Relaxed structures: Imma SiB3(100) on Pn-3m Cu2O(110)

1 cell of SiB3(100) on 3 of Cu2O(110), with [001] along [1-10]; the film is strained by +1.4% and −3.3% in the plane and +0.5% along its normal. The learned potential PET-MAD placed the film on the substrate, for up to three pairs of terminations. DFT then relaxed up to 6 Å on each side of the interface, with the rest of the substrate held and the rest of the film rigid, and the same atoms of each slab alone.

The strained slab of Imma SiB3(100) alone (144 B and 48 Si atoms), relaxed in r2SCAN+rVV10:
192
Lattice="0 5.996 0 -12.7194 0 0 0 0 38.4" pbc="T T F"
Si -1.568 5.551 6.447
Si -1.578 1.801 7.042
B -11.054 1.668 7.405
B -4.824 1.669 7.405
B -11.088 3.26 7.366
B -4.791 3.262 7.363
B -12.551 2.445 7.795
B -3.326 2.446 7.788
B -9.776 2.497 7.889
B -6.101 2.498 7.891
Si -2.783 5.481 8.46
Si -0.376 5.479 8.479
B -11.962 1.046 8.727
B -3.913 1.047 8.723
B -10.137 1.078 8.738
B -5.738 1.079 8.739
B -12.029 3.884 8.68
B -10.204 3.926 8.698
B -5.67 3.928 8.698
B -3.845 3.885 8.675
Si -9.036 5.488 8.733
Si -6.839 5.489 8.736
B -12.515 2.48 9.625
B -3.357 2.481 9.62
B -9.647 2.508 9.665
B -6.224 2.509 9.667
B -11.085 1.568 10.171
B -4.786 1.569 10.169
B -11.124 3.431 10.152
B -4.746 3.432 10.15
Si -1.576 2.11 10.601
Si -7.936 2.877 10.69
Si -1.575 5.789 10.895
Si -7.934 5.181 11.014
B -11.095 0.433 11.446
B -4.768 0.434 11.445
B -11.129 4.559 11.438
B -4.743 4.559 11.437
B -12.555 5.505 11.961
B -9.684 5.482 11.991
B -6.183 5.478 11.992
B -3.315 5.51 11.961
B -5.66 0.846 12.904
B -11.98 0.876 12.905
B -10.188 0.858 12.905
B -3.873 0.896 12.903
Si -9.131 2.487 12.9
Si -6.739 2.456 12.904
Si -2.767 2.533 12.901
Si -0.374 2.5 12.905
B -12.041 4.133 12.904
B -10.246 4.11 12.905
B -5.637 4.094 12.904
B -3.846 4.144 12.906
B -12.544 5.5 13.834
B -9.687 5.483 13.833
B -6.176 5.475 13.833
B -3.334 5.511 13.832
B -11.097 0.435 14.367
B -4.767 0.441 14.367
B -11.131 4.555 14.368
B -4.741 4.553 14.368
Si -7.93 5.147 14.838
Si -1.581 5.848 14.836
Si -1.57 2.148 15.171
Si -7.939 2.85 15.168
B -11.1 1.551 15.639
B -4.769 1.556 15.64
B -11.127 3.437 15.637
B -4.736 3.434 15.637
B -12.536 2.478 16.172
B -9.691 2.51 16.174
B -6.182 2.503 16.17
B -3.325 2.484 16.175
B -11.996 1.096 17.101
B -10.206 1.146 17.102
B -5.681 1.135 17.101
B -3.887 1.112 17.102
B -12.02 3.844 17.1
B -10.232 3.894 17.1
B -5.62 3.874 17.101
B -3.828 3.856 17.101
Si -9.127 5.531 17.098
Si -6.734 5.498 17.102
Si -2.772 5.485 17.097
Si -0.38 5.454 17.101
B -12.536 2.477 18.029
B -9.693 2.514 18.029
B -6.184 2.502 18.03
B -3.327 2.485 18.029
B -11.1 1.555 18.565
B -4.771 1.557 18.564
B -11.127 3.439 18.563
B -4.737 3.433 18.564
Si -1.571 2.149 19.034
Si -7.94 2.85 19.033
Si -7.93 5.146 19.368
Si -1.579 5.848 19.364
B -11.095 0.436 19.834
B -4.768 0.439 19.834
B -4.74 4.549 19.836
B -11.129 4.554 19.836
B -12.542 5.501 20.367
B -9.684 5.482 20.371
B -6.177 5.476 20.369
B -3.331 5.508 20.37
B -5.66 0.846 21.297
B -11.98 0.876 21.298
B -10.188 0.858 21.298
B -3.873 0.896 21.297
Si -9.131 2.487 21.293
Si -6.739 2.456 21.298
Si -2.767 2.533 21.294
Si -0.374 2.5 21.298
B -12.041 4.133 21.298
B -10.246 4.11 21.299
B -5.637 4.094 21.298
B -3.846 4.144 21.299
B -12.544 5.5 22.227
B -9.687 5.483 22.226
B -6.176 5.475 22.226
B -3.334 5.511 22.225
B -11.097 0.435 22.761
B -4.767 0.441 22.76
B -11.131 4.555 22.761
B -4.741 4.553 22.762
Si -7.93 5.147 23.231
Si -1.581 5.848 23.229
Si -1.57 2.148 23.564
Si -7.939 2.85 23.561
B -11.1 1.551 24.033
B -4.769 1.556 24.033
B -11.127 3.437 24.03
B -4.736 3.434 24.03
B -12.536 2.478 24.566
B -9.691 2.51 24.567
B -6.182 2.503 24.563
B -3.325 2.484 24.568
B -11.996 1.096 25.494
B -10.206 1.146 25.496
B -5.681 1.135 25.494
B -3.887 1.112 25.495
B -12.02 3.844 25.494
B -10.232 3.894 25.493
B -5.62 3.874 25.494
B -3.828 3.856 25.494
Si -9.127 5.531 25.491
Si -6.734 5.498 25.495
Si -2.772 5.485 25.49
Si -0.38 5.454 25.494
B -12.54 2.48 26.399
B -9.681 2.512 26.425
B -6.191 2.506 26.422
B -3.329 2.485 26.401
B -11.128 3.435 26.945
B -4.737 3.435 26.945
B -11.1 1.562 26.957
B -4.773 1.562 26.956
Si -1.574 2.169 27.369
Si -7.932 2.832 27.476
Si -1.58 5.859 27.691
Si -7.937 5.151 27.754
B -11.112 0.442 28.234
B -4.761 0.441 28.235
B -11.153 4.564 28.211
B -4.72 4.564 28.213
B -12.588 5.509 28.717
B -3.287 5.511 28.726
B -9.708 5.478 28.778
B -6.167 5.477 28.776
Si -2.678 2.491 29.645
Si -0.482 2.492 29.641
B -10.283 4.046 29.648
B -5.598 4.044 29.646
B -12.112 4.072 29.634
B -3.765 4.075 29.638
B -12.04 0.929 29.68
B -10.208 0.872 29.713
B -5.673 0.872 29.71
B -3.839 0.93 29.687
Si -6.739 2.48 29.83
Si -9.149 2.481 29.858
B -12.503 5.497 30.471
B -3.379 5.498 30.478
B -9.683 5.435 30.619
B -6.2 5.432 30.614
B -11.192 4.657 30.949
B -11.159 0.274 31.015
B -4.726 0.272 31.012
B -4.691 4.657 30.951
Si -7.941 4.783 31.373
Si -7.94 2.554 31.897
